Relaxed structures: Im-3m Li(100) on Pm-3n V3Si(100)

9 cells of Li(100) on 5 of V3Si(100), with [010] along [012]; the film is strained by +0.3% and +0.3% in the plane and −0.3% along its normal. The learned potential PET-MAD placed the film on the substrate, for up to three pairs of terminations. DFT then relaxed up to 6 Å on each side of the interface, with the rest of the substrate held and the rest of the film rigid, and the same atoms of each slab alone.

The interface (63 Li, 25 Si and 75 V atoms), relaxed in r2SCAN+rVV10:
163
Lattice="4.6735 9.3469 0 -9.3469 4.6735 0 0 0 35.84" pbc="T T F"
V -0.003 2.335 6.999
V -4.676 7.009 6.999
V -0.003 7.009 6.999
V -4.676 11.682 6.999
V -0.003 11.682 6.999
Si -0.001 0.001 8.089
V -2.337 1.22 8.141
V -2.337 3.453 8.13
Si -4.674 4.674 8.089
Si -0.001 4.674 8.089
V -7.011 5.893 8.141
V -2.337 5.893 8.141
V 2.336 5.893 8.141
V -7.01 8.126 8.13
V -2.337 8.127 8.13
V 2.337 8.127 8.13
Si -4.674 9.348 8.089
Si -0.001 9.348 8.089
V -2.337 10.567 8.141
V -2.337 12.8 8.13
V -4.672 2.338 9.135
V 0.002 2.338 9.135
V -4.672 7.012 9.135
V 0.002 7.012 9.135
V -4.672 11.685 9.135
Si -2.336 2.339 10.436
V -8.167 4.675 10.408
V -5.849 4.676 10.408
V -3.494 4.675 10.408
V -1.175 4.676 10.408
V 1.18 4.676 10.408
Si -7.009 7.013 10.436
Si -2.336 7.013 10.436
Si 2.338 7.013 10.436
V -5.849 9.349 10.408
V -3.494 9.349 10.408
V -1.176 9.349 10.408
V 1.18 9.349 10.408
V 3.498 9.349 10.408
Si -2.336 11.686 10.436
V -4.671 2.337 11.573
V 0.002 2.337 11.573
V -4.671 7.01 11.573
V 0.002 7.01 11.573
V -4.671 11.684 11.573
Si 0 0 12.734
V -7.004 3.517 12.736
V -2.326 3.511 12.735
Si -4.673 4.676 12.725
Si 0.002 4.671 12.727
V -7.019 5.835 12.739
V -2.344 5.835 12.732
V 2.332 5.832 12.737
V -7.001 8.186 12.74
V -2.329 8.188 12.731
V 2.348 8.184 12.738
Si -4.673 9.348 12.732
Si 0.001 9.347 12.722
V -2.346 10.511 12.736
V 2.332 10.506 12.733
V -4.674 2.337 13.888
V 0.001 2.337 13.903
V -4.675 7.011 13.899
V 0.001 7.009 13.889
V -4.674 11.684 13.905
Si -2.333 2.334 15.041
V -5.842 4.689 15.043
V -3.51 4.661 15.046
V -1.163 4.681 15.048
V 1.166 4.656 15.05
Si -2.34 7.01 15.032
V 1.17 9.33 15.038
V -1.17 9.362 15.036
V -8.189 4.663 15.072
Si -7.012 7.01 15.062
Si 2.341 7.006 15.057
V -3.512 9.339 15.065
V -5.834 9.357 15.066
V 3.512 9.355 15.07
Si -2.343 11.686 15.053
V -4.679 2.343 16.283
V 0.004 2.328 16.322
V -4.679 7.016 16.313
V 0.004 7.001 16.292
V -4.676 11.683 16.312
V -6.992 3.503 17.345
V -2.338 3.485 17.321
Si -4.666 4.68 17.298
Si -0.018 4.662 17.309
V -2.35 5.849 17.298
V -2.302 8.179 17.294
Si -0.005 9.347 17.266
Si -4.647 9.352 17.349
V 2.296 10.513 17.312
V 2.316 5.841 17.355
V -7.018 5.869 17.372
V 2.316 8.128 17.37
V -7.001 8.156 17.372
Si 4.647 9.339 17.362
V -2.324 10.564 17.364
Li -4.583 2.418 18.805
Li -0.161 6.899 18.833
Li -0.225 2.294 18.909
Li -4.455 7.056 18.886
Li -4.653 11.684 18.886
Li 0.74 4.523 19.772
Li -8.256 4.661 19.764
Li -5.342 4.806 19.78
Li 0.092 9.317 19.776
Li -5.662 9.387 19.759
Li -2.918 9.227 19.948
Li 3.071 9.372 19.918
Li -2.281 4.741 20.083
Li -6.986 7.035 20.296
Li 2.116 6.822 20.417
Li -2.096 11.847 20.433
Li -3.124 2.116 21.067
Li -1.326 7.266 21.344
Li -3.993 6.958 21.888
Li -0.578 2.315 21.993
Li -4.609 11.682 22.16
Li -4.687 3.945 22.46
Li -7.492 5.286 22.451
Li 0.268 5.326 22.472
Li 1.551 8.607 22.475
Li -6.272 8.725 22.456
Li -1.281 10.137 22.47
Li 0.912 3.11 24.148
Li -2.204 4.668 24.148
Li -5.319 6.226 24.148
Li 2.47 6.226 24.148
Li -0.646 7.784 24.148
Li -3.761 9.341 24.148
Li 4.028 9.341 24.148
Li 0.912 10.899 24.148
Li -2.204 12.457 24.148
Li -1.426 2.333 25.827
Li -4.541 3.891 25.827
Li -7.657 5.448 25.827
Li 0.132 5.449 25.827
Li -2.983 7.006 25.827
Li -6.099 8.564 25.827
Li 1.69 8.564 25.827
Li -1.426 10.122 25.827
Li -4.541 11.68 25.827
Li 0.912 3.116 27.495
Li -2.203 4.673 27.495
Li -5.319 6.231 27.495
Li 2.47 6.231 27.495
Li -0.645 7.789 27.495
Li -3.761 9.347 27.495
Li 4.028 9.347 27.495
Li 0.912 10.905 27.495
Li -2.203 12.463 27.495
Li -1.426 2.337 29.339
Li -4.541 3.894 29.339
Li -7.657 5.452 29.339
Li 0.132 5.452 29.339
Li -2.983 7.01 29.339
Li -6.099 8.568 29.339
Li 1.69 8.568 29.339
Li -1.426 10.126 29.339
Li -4.541 11.683 29.339

The slab of Pm-3n V3Si(100) alone (25 Si and 75 V atoms), relaxed in r2SCAN+rVV10:
100
Lattice="4.6735 9.3469 0 -9.3469 4.6735 0 0 0 24" pbc="T T F"
V -0.003 2.335 6.843
V -4.676 7.009 6.843
V -0.003 7.009 6.843
V -4.676 11.682 6.843
V -0.003 11.682 6.843
Si -0.001 0.001 7.934
Si -4.674 4.674 7.934
Si -0.001 4.674 7.934
Si -4.674 9.348 7.934
Si -0.001 9.348 7.934
V -2.337 1.22 7.985
V -2.337 3.453 7.975
V -7.011 5.893 7.985
V -2.337 5.893 7.985
V 2.336 5.893 7.985
V -7.01 8.126 7.975
V -2.337 8.127 7.975
V 2.337 8.127 7.975
V -2.337 10.567 7.985
V -2.337 12.8 7.975
V -4.672 2.338 8.98
V 0.002 2.338 8.98
V -4.672 7.012 8.98
V 0.002 7.012 8.98
V -4.672 11.685 8.98
Si -2.336 2.339 10.28
V -8.167 4.675 10.252
V -5.849 4.676 10.252
V -3.494 4.675 10.252
V -1.175 4.676 10.252
V 1.18 4.676 10.252
Si -7.009 7.013 10.28
Si -2.336 7.013 10.28
Si 2.338 7.013 10.28
V -5.849 9.349 10.252
V -3.494 9.349 10.252
V -1.176 9.349 10.252
V 1.18 9.349 10.252
V 3.498 9.349 10.252
Si -2.336 11.686 10.28
V -4.671 2.337 11.417
V 0.002 2.337 11.417
V -4.671 7.01 11.417
V 0.002 7.01 11.417
V -4.671 11.684 11.417
V -6.997 3.51 12.581
V -2.322 3.508 12.589
Si -9.345 4.675 12.582
Si -4.672 4.674 12.581
Si 0.002 4.675 12.581
V -7.021 5.842 12.588
V -2.347 5.842 12.588
V 2.328 5.839 12.583
V -6.996 8.181 12.585
V -2.322 8.181 12.586
V 2.352 8.184 12.587
Si -4.671 9.347 12.581
Si 0.002 9.348 12.582
V -2.348 10.513 12.589
V 2.327 10.515 12.585
V -4.669 2.339 13.761
V 0.002 2.34 13.759
V -4.671 7.01 13.761
V 0 7.012 13.76
V -4.671 11.684 13.753
Si -2.333 2.344 14.881
V -8.183 4.662 14.907
V -5.838 4.681 14.903
V -3.521 4.665 14.903
V -1.146 4.687 14.904
V 1.17 4.667 14.904
Si -7.008 7.009 14.871
Si -2.336 7.01 14.883
Si 2.339 7.017 14.871
V -3.521 9.337 14.908
V 1.164 9.343 14.904
V -5.837 9.358 14.905
V -1.152 9.355 14.906
V 3.52 9.36 14.908
Si -2.334 11.678 14.874
V 0.011 2.34 16.232
V -4.684 7.009 16.231
V 0.013 7.015 16.229
V -4.675 11.684 16.232
V -0.001 11.683 16.228
V -7.019 3.602 17.079
V -2.334 3.656 17.083
V -7.006 5.747 17.084
V -2.333 5.692 17.08
V 2.349 5.762 17.082
V -7.013 8.265 17.08
V -2.338 8.319 17.078
V 2.342 8.284 17.089
V -2.338 10.389 17.085
V 2.345 10.397 17.076
Si -9.34 4.677 17.248
Si -4.689 4.671 17.244
Si 0.023 4.68 17.244
Si -4.686 9.344 17.247
Si 0.009 9.35 17.244

The strained slab of Im-3m Li(100) alone (63 Li atoms), relaxed in r2SCAN+rVV10:
63
Lattice="4.6735 9.3469 0 -9.3469 4.6735 0 0 0 24" pbc="T T F"
Li -1.379 2.867 6.729
Li -4.495 4.424 6.729
Li -7.61 5.982 6.729
Li 0.179 5.982 6.729
Li -2.937 7.54 6.729
Li -6.053 9.098 6.729
Li 1.737 9.098 6.729
Li -1.379 10.656 6.729
Li -4.495 12.214 6.729
Li -0.6 0.529 8.6
Li -3.716 2.086 8.6
Li -6.831 3.644 8.6
Li 0.958 3.644 8.6
Li -2.158 5.202 8.6
Li -5.273 6.76 8.6
Li 2.516 6.76 8.6
Li -0.6 8.318 8.6
Li -3.716 9.876 8.6
Li -1.379 2.864 10.348
Li -4.495 4.422 10.348
Li -7.61 5.979 10.348
Li 0.179 5.979 10.348
Li -2.937 7.537 10.348
Li -6.052 9.095 10.348
Li 1.737 9.095 10.348
Li -1.379 10.653 10.348
Li -4.495 12.211 10.348
Li -0.6 0.525 12.001
Li -3.715 2.083 12.001
Li -6.831 3.641 12.001
Li 0.958 3.641 12.001
Li -2.158 5.199 12.001
Li -5.273 6.757 12.001
Li 2.516 6.757 12.001
Li -0.6 8.315 12.001
Li -3.715 9.872 12.001
Li -1.379 2.864 13.68
Li -4.495 4.422 13.68
Li -7.611 5.979 13.68
Li 0.178 5.979 13.68
Li -2.937 7.537 13.68
Li -6.053 9.095 13.68
Li 1.736 9.095 13.68
Li -1.38 10.653 13.68
Li -4.495 12.211 13.68
Li -0.599 0.531 15.348
Li -3.715 2.089 15.348
Li -6.831 3.647 15.348
Li 0.958 3.647 15.348
Li -2.157 5.204 15.348
Li -5.273 6.762 15.348
Li 2.516 6.762 15.348
Li -0.599 8.32 15.348
Li -3.715 9.878 15.348
Li -1.38 2.868 17.192
Li -4.495 4.425 17.192
Li -7.611 5.983 17.192
Li 0.178 5.983 17.192
Li -2.937 7.541 17.192
Li -6.053 9.099 17.192
Li 1.736 9.099 17.192
Li -1.38 10.657 17.192
Li -4.495 12.214 17.192

The interface (63 Li, 25 Si and 75 V atoms), relaxed in r2SCAN+rVV10:
163
Lattice="4.6735 9.3469 0 -9.3469 4.6735 0 0 0 34.56" pbc="T T F"
Si -2.34 2.335 6.517
V -8.304 4.669 6.536
V -5.721 4.669 6.537
V -3.63 4.669 6.536
V -1.048 4.669 6.537
V 1.043 4.669 6.536
Si -7.014 7.008 6.517
Si -2.34 7.008 6.517
Si 2.333 7.008 6.517
V -5.721 9.343 6.537
V -3.63 9.342 6.536
V -1.048 9.343 6.537
V 1.043 9.342 6.536
V 3.626 9.343 6.537
Si -2.34 11.682 6.517
V -0.002 2.336 7.499
V -4.675 7.01 7.499
V -0.002 7.01 7.499
V -4.675 11.683 7.499
V -0.002 11.683 7.499
V -7.012 3.516 8.784
V -2.339 3.516 8.784
Si -4.676 4.672 8.815
Si -0.002 4.672 8.815
V -7.015 5.828 8.787
V -2.341 5.828 8.787
V 2.332 5.828 8.787
V -7.012 8.189 8.784
V -2.339 8.189 8.784
V 2.335 8.189 8.784
Si -4.676 9.345 8.815
Si -0.002 9.345 8.815
Si 4.671 9.345 8.815
V -2.341 10.501 8.787
V 2.332 10.501 8.787
V -4.673 2.336 9.911
V 0.001 2.336 9.911
V -4.673 7.009 9.911
V 0.001 7.009 9.911
V -4.673 11.683 9.911
Si -2.337 2.337 11.089
V -8.179 4.673 11.089
V -5.842 4.673 11.089
V -3.505 4.673 11.089
V -1.168 4.673 11.089
V 1.168 4.673 11.089
Si -7.01 7.01 11.089
Si -2.337 7.01 11.089
Si 2.337 7.01 11.089
V -5.842 9.347 11.089
V -3.505 9.347 11.089
V -1.168 9.347 11.089
V 1.168 9.347 11.089
V 3.505 9.347 11.089
Si -2.337 11.684 11.089
V -0.002 7.015 12.239
V 0 2.335 12.256
V -4.676 2.358 12.259
V -4.675 7.01 12.263
V -4.671 11.675 12.258
Si 0.001 9.344 13.343
Si 0.002 0.009 13.413
V -2.311 1.178 13.415
V -2.34 3.515 13.425
Si -4.673 4.683 13.422
Si -0.001 4.67 13.392
V -7.016 5.847 13.436
V 2.35 5.849 13.415
V -2.332 5.851 13.416
V -7.022 8.177 13.43
V -2.336 8.183 13.398
V 2.33 8.176 13.405
Si -4.672 9.355 13.407
V -2.347 10.528 13.426
V -2.336 12.85 13.436
V 0.01 6.99 14.645
V -0.005 2.348 14.661
V -4.668 2.377 14.666
V -4.695 6.994 14.666
V -4.673 11.704 14.673
V -1.135 9.34 15.6
V 1.173 9.364 15.561
Si -2.313 2.352 15.712
V -8.229 4.692 15.729
V -1.123 4.68 15.701
V 1.082 4.702 15.716
Si -7.049 7.027 15.739
Si -2.323 7.029 15.668
Si 2.327 7.022 15.717
V -3.528 9.343 15.746
V -5.842 9.35 15.669
V -5.798 4.659 15.755
V -3.535 4.714 15.763
V 3.556 9.349 15.754
Si -2.341 11.68 15.761
V -4.635 2.372 16.814
V -4.724 7.098 16.825
V 0.039 7.563 16.845
V -4.693 11.327 16.842
V -0.02 2.259 16.925
Li -6.882 8.635 18.108
Li -2.244 3.36 18.173
Li -7.133 5.914 18.193
Li -2.42 7.026 18.191
Li 1.702 9.692 18.185
Li -1.78 9.903 18.16
Li -0.175 5.16 18.355
Li -2.324 12.53 18.391
Li -4.792 13.614 18.354
Li -4.588 4.73 18.462
Li 2.318 6.783 18.579
Li -4.343 9.478 18.889
Li -0.347 8.287 19.782
Li -1 1.396 19.865
Li -4.195 2.149 19.976
Li -5.249 6.981 20.04
Li 0.803 3.341 20.172
Li -2.346 5.324 20.261
Li -4.784 12.152 20.866
Li -7.734 5.49 21.081
Li -1.998 10.887 21.13
Li 0.204 6.058 21.324
Li -2.951 7.912 21.303
Li -6.221 9.447 21.288
Li 1.799 9.094 21.376
Li -4.831 4.466 21.496
Li -1.747 3.054 21.696
Li -0.809 0.628 23.141
Li -3.924 2.186 23.141
Li -7.04 3.744 23.141
Li 0.749 3.744 23.141
Li -2.366 5.302 23.141
Li -5.482 6.859 23.141
Li 2.307 6.859 23.141
Li -0.809 8.417 23.141
Li -3.924 9.975 23.141
Li -1.588 2.966 24.82
Li -4.704 4.524 24.82
Li -7.82 6.082 24.82
Li -0.031 6.082 24.82
Li -3.146 7.64 24.82
Li -6.262 9.198 24.82
Li 1.527 9.198 24.82
Li -1.588 10.756 24.82
Li -4.704 12.313 24.82
Li -0.808 0.634 26.488
Li -3.924 2.191 26.488
Li -7.04 3.749 26.488
Li 0.749 3.749 26.488
Li -2.366 5.307 26.488
Li -5.482 6.865 26.488
Li 2.307 6.865 26.488
Li -0.808 8.423 26.488
Li -3.924 9.98 26.488
Li -1.589 2.97 28.332
Li -4.704 4.528 28.332
Li -7.82 6.086 28.332
Li -0.031 6.086 28.332
Li -3.146 7.644 28.332
Li -6.262 9.201 28.332
Li 1.527 9.201 28.332
Li -1.589 10.759 28.332
Li -4.704 12.317 28.332
